Relaxed point defects in Te12Zn9MgIn2 (R3m)

Each is one defect in a periodic cell, named by the atoms that it adds and removes. Nearby atoms may have rearranged, and its site needn't be the most stable one. Unless it was free, the lattice is the bulk crystal's, which may come from another functional.

One interstitial H atom (HIn6Mg3Te36Zn27), relaxed in r2SCAN with the lattice free:
73
Lattice="-6.5106 -3.759 0 0 -7.5179 -0.0001 0 -2.5053 43.0289" pbc="T T T"
Zn -6.509 -11.272 2.601
Zn -4.339 -7.514 2.573
Zn -2.168 -3.755 2.573
Te -6.509 -8.762 3.449
Te -2.172 -8.769 3.449
Te -4.335 -5.01 3.449
Zn -6.509 -8.764 6.104
Zn -2.171 -8.768 6.104
Zn -4.336 -5.009 6.104
Te -4.34 -10.021 6.974
Te -6.509 -6.259 6.974
Te -2.167 -6.262 6.974
Zn -4.339 -10.02 9.626
Zn -6.509 -6.261 9.626
Zn -2.168 -6.261 9.626
Te -6.509 -11.273 10.496
Te -4.339 -7.514 10.495
Te -2.168 -3.755 10.495
Zn -6.509 -11.273 13.149
Zn -4.339 -7.514 13.148
Zn -2.168 -3.755 13.148
Te -6.509 -8.767 14.017
Te -2.169 -8.767 14.017
Te -4.338 -5.008 14.017
Zn -6.509 -8.768 16.67
Zn -2.169 -8.767 16.67
Zn -4.338 -5.008 16.67
Te -4.339 -10.02 17.54
Te -6.509 -6.261 17.538
Te -2.168 -6.261 17.54
Zn -4.339 -10.02 20.192
Zn -6.509 -6.262 20.19
Zn -2.168 -6.262 20.192
Te -6.509 -11.274 21.061
Te -4.339 -7.514 21.061
Te -2.168 -3.755 21.061
Zn -6.509 -11.276 23.713
Zn -4.341 -7.513 23.713
Zn -2.166 -3.754 23.713
Te -6.509 -8.771 24.583
Te -2.172 -8.766 24.583
Te -4.335 -5.007 24.583
Zn -6.509 -8.777 27.235
Zn -2.177 -8.763 27.235
Zn -4.33 -5.004 27.235
Te -4.339 -10.021 28.121
Te -6.509 -6.262 28.068
Te -2.168 -6.262 28.121
Zn -6.509 -6.262 30.701
Zn -4.339 -10.02 30.778
Zn -2.168 -6.261 30.779
Te -6.509 -11.288 31.637
Te -4.351 -7.507 31.638
Te -2.156 -3.748 31.638
H -6.509 -6.26 34.075
Mg -6.509 -11.827 34.391
Mg -4.818 -7.235 34.391
Mg -1.689 -3.476 34.391
Te -6.509 -9.147 35.658
Te -2.499 -8.575 35.658
Te -4.008 -4.816 35.658
In -6.509 -6.26 37.623
In -4.339 -10.019 37.722
In -2.168 -6.26 37.722
Te -6.509 -11.288 39.597
Te -4.353 -7.505 39.597
Te -2.154 -3.746 39.597
In -2.153 -8.775 41.383
In -6.509 -8.748 41.383
In -4.354 -5.016 41.383
Te -4.339 -10.019 42.947
Te -2.168 -6.26 42.947
Te -6.509 -6.26 42.978
